Relaxed crystal structures

PtCuSn2 (P-3m1), relaxed in r2SCAN:
{"group": "P-3m1", "cell": {"a": 4.141, "c": 5.26}, "sites": [["Pt", "1a", 0, 0, 0], ["Cu", "1b", 0, 0, 0.5], ["Sn", "2d", "1/3", "2/3", 0.2519]]}

La3AgSn3 (C2/m), relaxed in r2SCAN:
{"group": "C2/m", "cell": {"a": 11.856, "b": 4.799, "c": 15.602, "beta": 110.13}, "sites": [["La", "4i", 0.037, 0, 0.3838], ["La", "4i", 0.0974, 0, 0.9224], ["La", "4i", 0.2425, 0, 0.2264], ["Ag", "4i", 0.2598, 0, 0.605], ["Sn", "4i", 0.3662, 0, 0.4533], ["Sn", "4i", 0.3738, 0, 0.9238], ["Sn", "4i", 0.4688, 0, 0.7667]]}

La3AgSn3 (Cmcm), relaxed in r2SCAN:
{"group": "Cmcm", "cell": {"a": 4.589, "b": 11.817, "c": 15.525}, "sites": [["La", "8f", 0, 0.2981, 0.1001], ["La", "4c", 0, 0.0187, 0.25], ["Ag", "4a", 0, 0, 0], ["Sn", "8f", 0, 0.5836, 0.0963], ["Sn", "4c", 0, 0.7421, 0.25]]}

TbCdSn2 (P4/mmm), relaxed in r2SCAN:
{"group": "P4/mmm", "cell": {"a": 4.734, "c": 4.411}, "sites": [["Tb", "1a", 0, 0, 0], ["Cd", "1c", 0.5, 0.5, 0], ["Sn", "2e", 0, 0.5, 0.5]]}
